Relaxed point defects in WNi2 (Immm)

Each is one defect in a periodic cell, named by the atoms that it adds and removes. Nearby atoms may have rearranged, and its site needn't be the most stable one. Unless it was free, the lattice is the bulk crystal's, which may come from another functional.

One W vacancy (Ni38W18), relaxed in r2SCAN:
56
Lattice="-5.267 0 7.6517 -6.5838 -5.4082 -3.8259 -1.3168 -9.0136 3.8259" pbc="T T T"
Ni -6.586 -9.006 -1.294
Ni -6.579 -5.407 -1.284
W -7.915 -10.824 0.005
W -7.902 -7.203 -0.008
W -5.273 -7.207 -0.007
W -5.253 -3.606 -0.007
W -2.616 -3.61 -0.003
Ni -6.593 -12.62 1.287
Ni -9.232 -9.011 1.298
Ni -6.583 -9.007 1.298
Ni -3.925 -9.008 1.298
Ni -9.243 -5.409 1.302
Ni -6.584 -5.411 1.303
Ni -3.95 -5.408 1.297
Ni -3.916 -1.784 1.289
Ni -1.302 -1.797 1.278
Ni -7.881 -10.818 2.538
Ni -5.232 -10.795 2.533
Ni -10.546 -7.21 2.542
Ni -7.92 -7.198 2.534
Ni -5.249 -7.225 2.535
Ni -2.626 -7.211 2.546
Ni -5.281 -3.603 2.532
Ni -2.641 -3.602 2.529
W -9.203 -12.625 3.819
W -9.196 -9.015 3.826
W -6.534 -9.009 3.828
W -3.787 -9.01 3.824
W -9.38 -5.412 3.827
W -6.634 -5.413 3.824
W -3.971 -5.407 3.825
W -3.964 -1.796 3.833
Ni -10.527 -10.819 5.123
Ni -7.886 -10.819 5.12
Ni -10.541 -7.211 5.106
Ni -7.919 -7.196 5.117
Ni -5.248 -7.224 5.118
Ni -2.621 -7.212 5.109
Ni -7.935 -3.627 5.119
Ni -5.286 -3.604 5.114
Ni -6.583 -9.011 6.348
Ni -11.866 -12.625 6.373
Ni -9.252 -12.638 6.362
Ni -9.217 -9.014 6.354
Ni -3.925 -9.013 6.35
Ni -9.243 -5.414 6.354
Ni -6.585 -5.415 6.353
Ni -3.935 -5.411 6.354
Ni -6.574 -1.802 6.364
W -5.252 -3.598 7.646
W -10.552 -10.812 7.655
W -7.915 -10.816 7.658
W -7.895 -7.215 7.659
W -5.265 -7.219 7.66
Ni -6.588 -9.015 8.936
Ni -6.582 -5.415 8.946

One Ni vacancy (Ni37W19), relaxed in r2SCAN:
56
Lattice="-5.267 0 7.6517 -6.5838 -5.4082 -3.8259 -1.3168 -9.0136 3.8259" pbc="T T T"
W -6.587 -5.411 -3.776
Ni -6.578 -8.998 -1.297
W -7.898 -10.819 0.003
W -7.889 -7.162 -0.023
W -5.274 -7.164 -0.022
W -5.277 -3.656 -0.023
W -2.634 -3.595 0.002
Ni -6.597 -12.643 1.309
Ni -9.195 -8.992 1.286
Ni -6.585 -8.993 1.279
Ni -3.974 -8.997 1.278
Ni -9.221 -5.408 1.285
Ni -6.582 -5.407 1.3
Ni -3.935 -5.41 1.294
Ni -3.97 -1.824 1.284
Ni -1.308 -1.78 1.308
Ni -7.902 -10.83 2.528
Ni -5.279 -10.815 2.526
Ni -10.536 -7.205 2.534
Ni -7.9 -7.204 2.528
Ni -5.267 -7.203 2.529
Ni -2.632 -7.216 2.534
Ni -5.262 -3.612 2.53
Ni -2.625 -3.605 2.534
W -9.206 -12.665 3.802
W -9.216 -9.012 3.825
W -6.585 -9.015 3.819
W -3.95 -9.014 3.824
W -9.222 -5.407 3.826
W -6.585 -5.405 3.836
W -3.946 -5.41 3.83
W -3.95 -1.806 3.827
Ni -10.521 -10.838 5.108
Ni -7.902 -10.836 5.104
Ni -10.54 -7.187 5.136
Ni -7.899 -7.215 5.125
Ni -5.266 -7.208 5.124
Ni -2.625 -7.234 5.135
Ni -7.901 -3.598 5.125
Ni -5.261 -3.604 5.125
Ni -3.965 -9.02 6.335
Ni -9.203 -5.407 6.344
Ni -11.857 -12.629 6.358
Ni -9.218 -12.622 6.353
Ni -9.226 -9.021 6.355
Ni -6.597 -9.02 6.359
Ni -6.573 -5.406 6.364
Ni -3.94 -5.402 6.358
Ni -6.593 -1.794 6.354
W -10.539 -10.82 7.647
W -7.899 -10.817 7.648
W -7.896 -7.217 7.656
W -5.27 -7.214 7.653
W -5.269 -3.596 7.659
Ni -6.588 -9.019 8.983
Ni -6.574 -5.404 8.95
